Relaxed surfaces of CsBa4Si5 (Pmmn)

Miller indices refer to the conventional cell with roughly a = 5.0 Å, b = 4.1 Å, c = 68.8 Å. A slab's termination, or an adsorbate's site, needn't be the most stable one. Unless it was free, the lattice is the bulk crystal's, which may come from another functional.

A (001) slab with Cs2 beyond the crystal's formula (32 Ba, 10 Cs and 40 Si atoms, net moment 2.4 μB), relaxed in r2SCAN+rVV10:
82
Lattice="6.5015 0 0 1.3293 6.3642 0 0 0 90.1234" pbc="T T F"
Cs 1.625 0 8.269
Cs 4.876 0 12.707
Cs 2.29 3.182 12.707
Cs 1.625 0 17.324
Cs 5.541 3.182 17.32
Ba 4.876 0 21.185
Ba 2.29 3.182 21.185
Si 1.625 0 22.275
Si 5.541 3.182 22.276
Si 0.332 1.591 23.548
Si 4.248 4.773 23.548
Ba 3.583 1.591 24.734
Ba 0.997 4.773 24.734
Si 0.332 1.591 25.949
Si 4.248 4.773 25.949
Si 1.625 0 27.242
Si 5.541 3.182 27.241
Ba 4.876 0 28.251
Ba 2.29 3.182 28.251
Ba 1.625 0 30.825
Ba 5.541 3.182 30.825
Si 4.876 0 31.822
Si 2.29 3.182 31.822
Si 3.583 1.591 33.21
Si 0.997 4.773 33.21
Ba 0.332 1.591 34.209
Ba 4.248 4.773 34.209
Ba 3.583 1.591 36.783
Ba 0.997 4.773 36.783
Si 0.332 1.591 37.793
Si 4.248 4.773 37.793
Si 1.625 0 39.082
Si 5.541 3.182 39.082
Ba 4.876 0 40.29
Ba 2.29 3.182 40.29
Si 1.625 0 41.496
Si 5.541 3.182 41.496
Si 0.332 1.591 42.782
Si 4.248 4.773 42.782
Ba 3.583 1.591 43.803
Ba 0.997 4.773 43.803
Ba 0.332 1.591 46.32
Ba 4.248 4.773 46.32
Si 3.583 1.591 47.341
Si 0.997 4.773 47.341
Si 4.876 0 48.627
Si 2.29 3.182 48.627
Ba 1.625 0 49.833
Ba 5.541 3.182 49.833
Si 4.876 0 51.041
Si 2.29 3.182 51.041
Si 3.583 1.591 52.33
Si 0.997 4.773 52.33
Ba 0.332 1.591 53.34
Ba 4.248 4.773 53.34
Ba 3.583 1.591 55.914
Ba 0.997 4.773 55.914
Si 0.332 1.591 56.913
Si 4.248 4.773 56.913
Si 1.625 0 58.301
Si 5.541 3.182 58.301
Ba 4.876 0 59.299
Ba 2.29 3.182 59.299
Ba 1.625 0 61.873
Ba 5.541 3.182 61.873
Si 4.876 0 62.882
Si 2.29 3.182 62.883
Si 3.583 1.591 64.174
Si 0.997 4.773 64.174
Ba 0.332 1.591 65.39
Ba 4.248 4.773 65.39
Si 3.583 1.591 66.575
Si 0.997 4.773 66.575
Si 4.876 0 67.849
Si 2.29 3.182 67.848
Ba 1.625 0 68.938
Ba 5.541 3.182 68.938
Cs 4.876 0 72.8
Cs 2.29 3.182 72.803
Cs 1.625 0 77.416
Cs 5.541 3.182 77.416
Cs 4.876 0 81.854

A (001) slab with Cs6 beyond the crystal's formula (32 Ba, 14 Cs and 40 Si atoms, net moment 2.2 μB), relaxed in r2SCAN+rVV10:
86
Lattice="6.5015 0 0 1.3293 6.3642 0 0 0 99.23" pbc="T T F"
Cs 4.876 0 7.423
Cs 5.541 3.182 11.302
Cs 1.625 0 13.302
Cs 2.29 3.182 16.719
Cs 4.876 0 18.351
Cs 1.625 0 22.123
Cs 5.541 3.182 22.341
Ba 4.876 0 25.771
Ba 2.29 3.182 25.79
Si 1.625 0 26.833
Si 5.541 3.182 26.832
Si 6.826 1.585 28.112
Si 4.256 4.78 28.112
Ba 3.583 1.591 29.305
Ba 0.997 4.773 29.305
Si 0.333 1.592 30.517
Si 4.247 4.772 30.517
Si 1.625 0 31.81
Si 5.541 3.182 31.812
Ba 4.876 0 32.818
Ba 2.29 3.182 32.819
Ba 1.625 0 35.389
Ba 5.541 3.182 35.39
Si 4.876 0 36.386
Si 2.29 3.182 36.386
Si 3.583 1.591 37.773
Si 0.997 4.773 37.773
Ba 0.332 1.591 38.77
Ba 4.248 4.773 38.77
Ba 3.583 1.591 41.34
Ba 0.997 4.773 41.34
Si 0.332 1.591 42.349
Si 4.248 4.773 42.349
Si 1.625 0 43.637
Si 5.541 3.182 43.637
Ba 4.876 0 44.845
Ba 2.29 3.182 44.845
Si 1.625 0 46.052
Si 5.541 3.182 46.052
Si 0.332 1.591 47.338
Si 4.248 4.773 47.338
Ba 3.583 1.591 48.358
Ba 0.997 4.773 48.358
Ba 0.332 1.591 50.872
Ba 4.248 4.773 50.872
Si 3.583 1.591 51.892
Si 0.997 4.773 51.892
Si 4.876 0 53.178
Si 2.29 3.182 53.178
Ba 1.625 0 54.385
Ba 5.541 3.182 54.385
Si 4.876 0 55.593
Si 2.29 3.182 55.593
Si 3.583 1.591 56.881
Si 0.997 4.773 56.881
Ba 0.332 1.591 57.89
Ba 4.248 4.773 57.89
Ba 3.583 1.591 60.46
Ba 0.997 4.773 60.46
Si 0.332 1.591 61.457
Si 4.248 4.773 61.457
Si 1.625 0 62.844
Si 5.541 3.182 62.844
Ba 4.876 0 63.84
Ba 2.29 3.182 63.84
Ba 1.625 0 66.412
Ba 5.541 3.182 66.411
Si 4.876 0 67.42
Si 2.29 3.182 67.418
Si 3.583 1.592 68.713
Si 0.997 4.772 68.713
Ba 0.332 1.591 69.925
Ba 4.248 4.773 69.925
Si 3.575 1.585 71.118
Si 1.005 4.78 71.118
Si 4.876 0 72.397
Si 2.29 3.182 72.398
Ba 5.541 3.182 73.439
Ba 1.625 0 73.459
Cs 2.29 3.182 76.889
Cs 4.876 0 77.107
Cs 1.625 0 80.879
Cs 5.541 3.182 82.511
Cs 4.876 0 85.928
Cs 2.29 3.182 87.928
Cs 1.625 0 91.807

A (001) slab (16 Ba, 4 Cs and 20 Si atoms, net moment 0.9 μB), relaxed in r2SCAN+rVV10:
40
Lattice="4.1004 0 0 0 5.0454 0 0 0 80.9759" pbc="T T F"
Cs 3.075 3.784 8.221
Cs 1.025 1.261 12.729
Ba 3.075 3.784 16.622
Si 1.025 1.261 17.716
Si 3.075 1.261 18.989
Ba 1.025 3.784 20.175
Si 3.075 1.261 21.391
Si 1.025 1.261 22.681
Ba 3.075 3.784 23.691
Ba 1.025 1.261 26.269
Si 3.075 3.784 27.259
Si 1.025 3.784 28.647
Ba 3.075 1.261 29.639
Ba 1.025 3.784 32.209
Si 3.075 1.261 33.225
Si 1.025 1.261 34.509
Ba 3.075 3.784 35.717
Si 1.025 1.261 36.923
Si 3.075 1.261 38.207
Ba 1.025 3.784 39.231
Ba 3.075 1.261 41.745
Si 1.025 3.784 42.769
Si 3.075 3.784 44.053
Ba 1.025 1.261 45.259
Si 3.075 3.784 46.467
Si 1.025 3.784 47.751
Ba 3.075 1.261 48.766
Ba 1.025 3.784 51.337
Si 3.075 1.261 52.329
Si 1.025 1.261 53.717
Ba 3.075 3.784 54.707
Ba 1.025 1.261 57.285
Si 3.075 3.784 58.295
Si 1.025 3.784 59.585
Ba 3.075 1.261 60.801
Si 1.025 3.784 61.987
Si 3.075 3.784 63.26
Ba 1.025 1.261 64.354
Cs 3.075 3.784 68.247
Cs 1.025 1.261 72.755

A (001) slab with Cs2 beyond the crystal's formula (16 Ba, 6 Cs and 20 Si atoms, net moment 1.2 μB), relaxed in r2SCAN+rVV10:
42
Lattice="4.1004 0 0 0 5.0454 0 0 0 90.1234" pbc="T T F"
Cs 1.025 1.261 8.199
Cs 3.075 3.784 12.676
Cs 1.025 1.261 17.321
Ba 3.075 3.784 21.194
Si 1.025 1.261 22.288
Si 3.075 1.261 23.562
Ba 1.025 3.784 24.748
Si 3.075 1.261 25.964
Si 1.025 1.261 27.254
Ba 3.075 3.784 28.264
Ba 1.025 1.261 30.843
Si 3.075 3.784 31.832
Si 1.025 3.784 33.22
Ba 3.075 1.261 34.213
Ba 1.025 3.784 36.783
Si 3.075 1.261 37.798
Si 1.025 1.261 39.082
Ba 3.075 3.784 40.29
Si 1.025 1.261 41.497
Si 3.075 1.261 42.78
Ba 1.025 3.784 43.805
Ba 3.075 1.261 46.319
Si 1.025 3.784 47.343
Si 3.075 3.784 48.627
Ba 1.025 1.261 49.833
Si 3.075 3.784 51.041
Si 1.025 3.784 52.325
Ba 3.075 1.261 53.341
Ba 1.025 3.784 55.911
Si 3.075 1.261 56.903
Si 1.025 1.261 58.291
Ba 3.075 3.784 59.281
Ba 1.025 1.261 61.859
Si 3.075 3.784 62.87
Si 1.025 3.784 64.16
Ba 3.075 1.261 65.375
Si 1.025 3.784 66.561
Si 3.075 3.784 67.835
Ba 1.025 1.261 68.929
Cs 3.075 3.784 72.802
Cs 1.025 1.261 77.447
Cs 3.075 3.784 81.924

A (001) slab with Cs4 beyond the crystal's formula (16 Ba, 8 Cs and 20 Si atoms, net moment 0.8 μB), relaxed in r2SCAN+rVV10:
44
Lattice="4.1004 0 0 0 5.0454 0 0 0 99.23" pbc="T T F"
Cs 3.075 3.784 8.389
Cs 1.025 1.261 12.887
Cs 3.075 3.784 17.455
Cs 1.025 1.261 22.046
Ba 3.075 3.784 25.764
Si 1.025 1.261 26.838
Si 3.075 1.261 28.116
Ba 1.025 3.784 29.306
Si 3.075 1.261 30.52
Si 1.025 1.261 31.809
Ba 3.075 3.784 32.821
Ba 1.025 1.261 35.4
Si 3.075 3.784 36.39
Si 1.025 3.784 37.777
Ba 3.075 1.261 38.77
Ba 1.025 3.784 41.338
Si 3.075 1.261 42.353
Si 1.025 1.261 43.637
Ba 3.075 3.784 44.845
Si 1.025 1.261 46.051
Si 3.075 1.261 47.334
Ba 1.025 3.784 48.359
Ba 3.075 1.261 50.871
Si 1.025 3.784 51.896
Si 3.075 3.784 53.179
Ba 1.025 1.261 54.385
Si 3.075 3.784 55.593
Si 1.025 3.784 56.877
Ba 3.075 1.261 57.892
Ba 1.025 3.784 60.46
Si 3.075 1.261 61.453
Si 1.025 1.261 62.84
Ba 3.075 3.784 63.83
Ba 1.025 1.261 66.409
Si 3.075 3.784 67.421
Si 1.025 3.784 68.71
Ba 3.075 1.261 69.923
Si 1.025 3.784 71.114
Si 3.075 3.784 72.392
Ba 1.025 1.261 73.466
Cs 3.075 3.784 77.184
Cs 1.025 1.261 81.775
Cs 3.075 3.784 86.343
Cs 1.025 1.261 90.841

A (001) slab with Cs6 beyond the crystal's formula (16 Ba, 10 Cs and 20 Si atoms, net moment 0.9 μB), relaxed in r2SCAN+rVV10:
46
Lattice="4.1004 0 0 0 5.0454 0 0 0 106.9525" pbc="T T F"
Cs 1.025 1.261 7.843
Cs 3.075 3.784 12.275
Cs 1.025 1.261 16.884
Cs 3.075 3.784 21.37
Cs 1.025 1.261 25.94
Ba 3.075 3.784 29.629
Si 1.025 1.261 30.699
Si 3.075 1.261 31.977
Ba 1.025 3.784 33.169
Si 3.075 1.261 34.381
Si 1.025 1.261 35.67
Ba 3.075 3.784 36.682
Ba 1.025 1.261 39.26
Si 3.075 3.784 40.25
Si 1.025 3.784 41.638
Ba 3.075 1.261 42.63
Ba 1.025 3.784 45.199
Si 3.075 1.261 46.214
Si 1.025 1.261 47.498
Ba 3.075 3.784 48.706
Si 1.025 1.261 49.912
Si 3.075 1.261 51.195
Ba 1.025 3.784 52.22
Ba 3.075 1.261 54.733
Si 1.025 3.784 55.758
Si 3.075 3.784 57.041
Ba 1.025 1.261 58.247
Si 3.075 3.784 59.455
Si 1.025 3.784 60.738
Ba 3.075 1.261 61.753
Ba 1.025 3.784 64.322
Si 3.075 1.261 65.314
Si 1.025 1.261 66.702
Ba 3.075 3.784 67.692
Ba 1.025 1.261 70.27
Si 3.075 3.784 71.282
Si 1.025 3.784 72.571
Ba 3.075 1.261 73.784
Si 1.025 3.784 74.975
Si 3.075 3.784 76.253
Ba 1.025 1.261 77.323
Cs 3.075 3.784 81.013
Cs 1.025 1.261 85.582
Cs 3.075 3.784 90.068
Cs 1.025 1.261 94.677
Cs 3.075 3.784 99.11

A (001) slab with Ba6Si10 beyond the crystal's formula (30 Ba, 6 Cs and 40 Si atoms, net moment 1 μB), relaxed in r2SCAN+rVV10:
76
Lattice="4.1004 0 0 0 5.0454 0 0 0 133.3165" pbc="T T F"
Cs 3.075 3.784 7.635
Si 1.025 1.261 9.33
Si 3.075 1.261 10.553
Ba 1.025 3.784 11.714
Si 3.075 1.261 12.927
Si 1.025 1.261 14.232
Ba 3.075 3.784 15.232
Ba 1.025 1.261 17.817
Si 3.075 3.784 18.805
Si 1.025 3.784 20.195
Ba 3.075 1.261 21.187
Ba 1.025 3.784 23.757
Si 3.075 1.261 24.773
Si 1.025 1.261 26.057
Ba 3.075 3.784 27.265
Si 1.025 1.261 28.472
Si 3.075 1.261 29.756
Ba 1.025 3.784 30.781
Ba 3.075 1.261 33.296
Si 1.025 3.784 34.321
Si 3.075 3.784 35.604
Ba 1.025 1.261 36.811
Si 3.075 3.784 38.019
Si 1.025 3.784 39.303
Ba 3.075 1.261 40.319
Ba 1.025 3.784 42.89
Si 3.075 1.261 43.883
Si 1.025 1.261 45.271
Ba 3.075 3.784 46.26
Ba 1.025 1.261 48.84
Si 3.075 3.784 49.851
Si 1.025 3.784 51.14
Ba 3.075 1.261 52.356
Si 1.025 3.784 53.542
Si 3.075 3.784 54.816
Ba 1.025 1.261 55.911
Cs 3.075 3.784 59.791
Cs 1.025 1.261 64.351
Cs 3.075 3.784 68.966
Cs 1.025 1.261 73.525
Ba 3.075 3.784 77.406
Si 1.025 1.261 78.5
Si 3.075 1.261 79.774
Ba 1.025 3.784 80.96
Si 3.075 1.261 82.176
Si 1.025 1.261 83.466
Ba 3.075 3.784 84.477
Ba 1.025 1.261 87.056
Si 3.075 3.784 88.045
Si 1.025 3.784 89.434
Ba 3.075 1.261 90.427
Ba 1.025 3.784 92.998
Si 3.075 1.261 94.013
Si 1.025 1.261 95.297
Ba 3.075 3.784 96.506
Si 1.025 1.261 97.712
Si 3.075 1.261 98.996
Ba 1.025 3.784 100.021
Ba 3.075 1.261 102.536
Si 1.025 3.784 103.561
Si 3.075 3.784 104.844
Ba 1.025 1.261 106.051
Si 3.075 3.784 107.259
Si 1.025 3.784 108.543
Ba 3.075 1.261 109.559
Ba 1.025 3.784 112.129
Si 3.075 1.261 113.122
Si 1.025 1.261 114.511
Ba 3.075 3.784 115.5
Ba 1.025 1.261 118.084
Si 3.075 3.784 119.084
Si 1.025 3.784 120.39
Ba 3.075 1.261 121.603
Si 1.025 3.784 122.764
Si 3.075 3.784 123.987
Cs 1.025 1.261 125.681

A (001) slab with CsSi3 beyond the crystal's formula (20 Ba, 6 Cs and 28 Si atoms, net moment 0.9 μB), relaxed in r2SCAN+rVV10:
54
Lattice="4.1004 0 0 0 5.0454 0 0 0 102.1106" pbc="T T F"
Cs 1.025 3.784 7.572
Si 3.075 1.261 9.265
Si 1.025 1.261 10.489
Ba 3.075 3.784 11.652
Si 1.025 1.261 12.863
Si 3.075 1.261 14.169
Ba 1.025 3.784 15.178
Ba 3.075 1.261 17.708
Si 1.025 3.784 18.725
Si 3.075 3.784 20.01
Ba 1.025 1.261 21.216
Si 3.075 3.784 22.426
Si 1.025 3.784 23.709
Ba 3.075 1.261 24.723
Ba 1.025 3.784 27.293
Si 3.075 1.261 28.287
Si 1.025 1.261 29.675
Ba 3.075 3.784 30.663
Ba 1.025 1.261 33.243
Si 3.075 3.784 34.254
Si 1.025 3.784 35.543
Ba 3.075 1.261 36.759
Si 1.025 3.784 37.945
Si 3.075 3.784 39.219
Ba 1.025 1.261 40.313
Cs 3.075 3.784 44.187
Cs 1.025 1.261 48.748
Cs 3.075 3.784 53.363
Cs 1.025 1.261 57.923
Ba 3.075 3.784 61.798
Si 1.025 1.261 62.891
Si 3.075 1.261 64.165
Ba 1.025 3.784 65.351
Si 3.075 1.261 66.567
Si 1.025 1.261 67.857
Ba 3.075 3.784 68.868
Ba 1.025 1.261 71.447
Si 3.075 3.784 72.436
Si 1.025 3.784 73.824
Ba 3.075 1.261 74.817
Ba 1.025 3.784 77.387
Si 3.075 1.261 78.402
Si 1.025 1.261 79.685
Ba 3.075 3.784 80.895
Si 1.025 1.261 82.1
Si 3.075 1.261 83.386
Ba 1.025 3.784 84.403
Ba 3.075 1.261 86.932
Si 1.025 3.784 87.941
Si 3.075 3.784 89.247
Ba 1.025 1.261 90.459
Si 3.075 3.784 91.621
Si 1.025 3.784 92.845
Cs 3.075 1.261 94.539

A (001) slab with Ba8Si10 beyond the crystal's formula (64 Ba, 14 Cs and 80 Si atoms, net moment 4.3 μB), relaxed in r2SCAN+rVV10:
158
Lattice="6.5015 0 0 1.3293 6.3642 0 0 0 150.1456" pbc="T T F"
Cs 4.876 0 8.328
Cs 1.625 0 12.753
Cs 5.541 3.182 12.752
Ba 4.876 0 16.598
Ba 2.29 3.182 16.6
Si 1.625 0 17.7
Si 5.541 3.182 17.7
Si 0.332 1.591 18.974
Si 4.248 4.773 18.974
Ba 3.583 1.591 20.159
Ba 0.997 4.773 20.159
Si 0.332 1.591 21.375
Si 4.248 4.773 21.375
Si 1.625 0 22.671
Si 5.541 3.182 22.671
Ba 4.876 0 23.68
Ba 2.29 3.182 23.681
Ba 1.625 0 26.259
Ba 5.541 3.182 26.259
Si 4.876 0 27.253
Si 2.29 3.182 27.253
Si 3.583 1.591 28.64
Si 0.997 4.773 28.64
Ba 0.332 1.591 29.637
Ba 4.248 4.773 29.637
Ba 3.583 1.591 32.208
Ba 0.997 4.773 32.208
Si 0.332 1.591 33.217
Si 4.248 4.773 33.217
Si 1.625 0 34.505
Si 5.541 3.182 34.505
Ba 4.876 0 35.715
Ba 2.29 3.182 35.715
Si 1.625 0 36.923
Si 5.541 3.182 36.923
Si 0.332 1.591 38.21
Si 4.248 4.773 38.21
Ba 3.583 1.591 39.23
Ba 0.997 4.773 39.23
Ba 0.332 1.591 41.746
Ba 4.248 4.773 41.746
Si 3.583 1.591 42.766
Si 0.997 4.773 42.766
Si 4.876 0 44.053
Si 2.29 3.182 44.053
Ba 1.625 0 45.261
Ba 5.541 3.182 45.261
Si 4.876 0 46.47
Si 2.29 3.182 46.47
Si 3.583 1.591 47.759
Si 0.997 4.773 47.759
Ba 0.332 1.591 48.768
Ba 4.248 4.773 48.768
Ba 3.583 1.591 51.339
Ba 0.997 4.773 51.339
Si 0.332 1.591 52.336
Si 4.248 4.773 52.336
Si 1.625 0 53.722
Si 5.541 3.182 53.722
Ba 4.876 0 54.716
Ba 2.29 3.182 54.716
Ba 1.625 0 57.291
Ba 5.541 3.182 57.291
Si 4.876 0 58.299
Si 2.29 3.182 58.299
Si 3.583 1.591 59.596
Si 0.997 4.773 59.596
Ba 0.332 1.591 60.813
Ba 4.248 4.773 60.813
Si 3.583 1.591 61.998
Si 0.997 4.773 61.998
Si 4.876 0 63.272
Si 2.29 3.182 63.272
Ba 1.625 0 64.371
Ba 5.541 3.182 64.371
Cs 4.876 0 68.233
Cs 2.29 3.182 68.233
Cs 1.625 0 72.786
Cs 5.541 3.182 72.786
Cs 4.876 0 77.36
Cs 2.29 3.182 77.36
Cs 1.625 0 81.913
Cs 5.541 3.182 81.913
Ba 4.876 0 85.774
Ba 2.29 3.182 85.774
Si 1.625 0 86.874
Si 5.541 3.182 86.874
Si 0.332 1.591 88.148
Si 4.248 4.773 88.148
Ba 3.583 1.591 89.333
Ba 0.997 4.773 89.333
Si 0.332 1.591 90.549
Si 4.248 4.773 90.549
Si 1.625 0 91.846
Si 5.541 3.182 91.846
Ba 4.876 0 92.854
Ba 2.29 3.182 92.854
Ba 1.625 0 95.43
Ba 5.541 3.182 95.43
Si 4.876 0 96.423
Si 2.29 3.182 96.423
Si 3.583 1.591 97.81
Si 0.997 4.773 97.81
Ba 0.332 1.591 98.807
Ba 4.248 4.773 98.807
Ba 3.583 1.591 101.377
Ba 0.997 4.773 101.377
Si 0.332 1.591 102.386
Si 4.248 4.773 102.386
Si 1.625 0 103.675
Si 5.541 3.182 103.675
Ba 4.876 0 104.885
Ba 2.29 3.182 104.885
Si 1.625 0 106.093
Si 5.541 3.182 106.093
Si 0.332 1.591 107.379
Si 4.248 4.773 107.379
Ba 3.583 1.591 108.4
Ba 0.997 4.773 108.4
Ba 0.332 1.591 110.916
Ba 4.248 4.773 110.916
Si 3.583 1.591 111.936
Si 0.997 4.773 111.936
Si 4.876 0 113.223
Si 2.29 3.182 113.223
Ba 1.625 0 114.43
Ba 5.541 3.182 114.43
Si 4.876 0 115.64
Si 2.29 3.182 115.64
Si 3.583 1.591 116.929
Si 0.997 4.773 116.929
Ba 0.332 1.591 117.938
Ba 4.248 4.773 117.938
Ba 3.583 1.591 120.509
Ba 0.997 4.773 120.509
Si 0.332 1.591 121.505
Si 4.248 4.773 121.505
Si 1.625 0 122.892
Si 5.541 3.182 122.892
Ba 4.876 0 123.886
Ba 2.29 3.182 123.886
Ba 1.625 0 126.465
Ba 5.541 3.182 126.465
Si 4.876 0 127.474
Si 2.29 3.182 127.474
Si 3.583 1.591 128.771
Si 0.997 4.773 128.771
Ba 0.332 1.591 129.987
Ba 4.248 4.773 129.987
Si 3.583 1.591 131.172
Si 0.997 4.773 131.172
Si 4.876 0 132.446
Si 2.29 3.182 132.446
Ba 1.625 0 133.548
Ba 5.541 3.182 133.545
Cs 4.876 0 137.393
Cs 2.29 3.182 137.393
Cs 1.625 0 141.818

A (001) slab with Ba2Si2 beyond the crystal's formula (26 Ba, 6 Cs and 32 Si atoms, net moment 2.1 μB), relaxed in r2SCAN+rVV10:
64
Lattice="4.1004 0 0 0 5.0454 0 0 0 119.1565" pbc="T T F"
Cs 3.075 3.784 7.166
Ba 1.025 1.261 10.747
Si 3.075 3.784 11.783
Si 1.025 3.784 13.169
Ba 3.075 1.261 14.146
Ba 1.025 3.784 16.718
Si 3.075 1.261 17.741
Si 1.025 1.261 19.023
Ba 3.075 3.784 20.23
Si 1.025 1.261 21.437
Si 3.075 1.261 22.72
Ba 1.025 3.784 23.745
Ba 3.075 1.261 26.259
Si 1.025 3.784 27.283
Si 3.075 3.784 28.566
Ba 1.025 1.261 29.773
Si 3.075 3.784 30.981
Si 1.025 3.784 32.265
Ba 3.075 1.261 33.28
Ba 1.025 3.784 35.851
Si 3.075 1.261 36.843
Si 1.025 1.261 38.232
Ba 3.075 3.784 39.22
Ba 1.025 1.261 41.799
Si 3.075 3.784 42.809
Si 1.025 3.784 44.099
Ba 3.075 1.261 45.315
Si 1.025 3.784 46.501
Si 3.075 3.784 47.775
Ba 1.025 1.261 48.867
Cs 3.075 3.784 52.722
Cs 1.025 1.261 57.276
Cs 3.075 3.784 61.88
Cs 1.025 1.261 66.435
Ba 3.075 3.784 70.289
Si 1.025 1.261 71.382
Si 3.075 1.261 72.656
Ba 1.025 3.784 73.842
Si 3.075 1.261 75.058
Si 1.025 1.261 76.347
Ba 3.075 3.784 77.357
Ba 1.025 1.261 79.936
Si 3.075 3.784 80.925
Si 1.025 3.784 82.313
Ba 3.075 1.261 83.306
Ba 1.025 3.784 85.876
Si 3.075 1.261 86.891
Si 1.025 1.261 88.175
Ba 3.075 3.784 89.383
Si 1.025 1.261 90.59
Si 3.075 1.261 91.873
Ba 1.025 3.784 92.898
Ba 3.075 1.261 95.411
Si 1.025 3.784 96.437
Si 3.075 3.784 97.72
Ba 1.025 1.261 98.926
Si 3.075 3.784 100.133
Si 1.025 3.784 101.415
Ba 3.075 1.261 102.438
Ba 1.025 3.784 105.01
Si 3.075 1.261 105.987
Si 1.025 1.261 107.373
Ba 3.075 3.784 108.41
Cs 1.025 1.261 111.99

A (001) slab with Ba8Si10 beyond the crystal's formula (32 Ba, 6 Cs and 40 Si atoms, net moment 2 μB), relaxed in r2SCAN+rVV10:
78
Lattice="4.1004 0 0 0 5.0454 0 0 0 141.039" pbc="T T F"
Cs 1.025 1.261 8.492
Ba 3.075 3.784 12.106
Si 1.025 1.261 13.169
Si 3.075 1.261 14.448
Ba 1.025 3.784 15.64
Si 3.075 1.261 16.853
Si 1.025 1.261 18.142
Ba 3.075 3.784 19.153
Ba 1.025 1.261 21.731
Si 3.075 3.784 22.721
Si 1.025 3.784 24.109
Ba 3.075 1.261 25.102
Ba 1.025 3.784 27.672
Si 3.075 1.261 28.688
Si 1.025 1.261 29.972
Ba 3.075 3.784 31.18
Si 1.025 1.261 32.386
Si 3.075 1.261 33.669
Ba 1.025 3.784 34.694
Ba 3.075 1.261 37.208
Si 1.025 3.784 38.233
Si 3.075 3.784 39.517
Ba 1.025 1.261 40.723
Si 3.075 3.784 41.931
Si 1.025 3.784 43.215
Ba 3.075 1.261 44.23
Ba 1.025 3.784 46.801
Si 3.075 1.261 47.793
Si 1.025 1.261 49.181
Ba 3.075 3.784 50.171
Ba 1.025 1.261 52.749
Si 3.075 3.784 53.76
Si 1.025 3.784 55.049
Ba 3.075 1.261 56.265
Si 1.025 3.784 57.452
Si 3.075 3.784 58.726
Ba 1.025 1.261 59.817
Cs 3.075 3.784 63.666
Cs 1.025 1.261 68.219
Cs 3.075 3.784 72.82
Cs 1.025 1.261 77.373
Ba 3.075 3.784 81.222
Si 1.025 1.261 82.313
Si 3.075 1.261 83.587
Ba 1.025 3.784 84.774
Si 3.075 1.261 85.99
Si 1.025 1.261 87.279
Ba 3.075 3.784 88.29
Ba 1.025 1.261 90.868
Si 3.075 3.784 91.858
Si 1.025 3.784 93.246
Ba 3.075 1.261 94.238
Ba 1.025 3.784 96.809
Si 3.075 1.261 97.824
Si 1.025 1.261 99.108
Ba 3.075 3.784 100.316
Si 1.025 1.261 101.522
Si 3.075 1.261 102.806
Ba 1.025 3.784 103.831
Ba 3.075 1.261 106.345
Si 1.025 3.784 107.37
Si 3.075 3.784 108.653
Ba 1.025 1.261 109.86
Si 3.075 3.784 111.067
Si 1.025 3.784 112.351
Ba 3.075 1.261 113.367
Ba 1.025 3.784 115.938
Si 3.075 1.261 116.93
Si 1.025 1.261 118.318
Ba 3.075 3.784 119.308
Ba 1.025 1.261 121.886
Si 3.075 3.784 122.897
Si 1.025 3.784 124.186
Ba 3.075 1.261 125.399
Si 1.025 3.784 126.591
Si 3.075 3.784 127.87
Ba 1.025 1.261 128.933
Cs 3.075 3.784 132.547
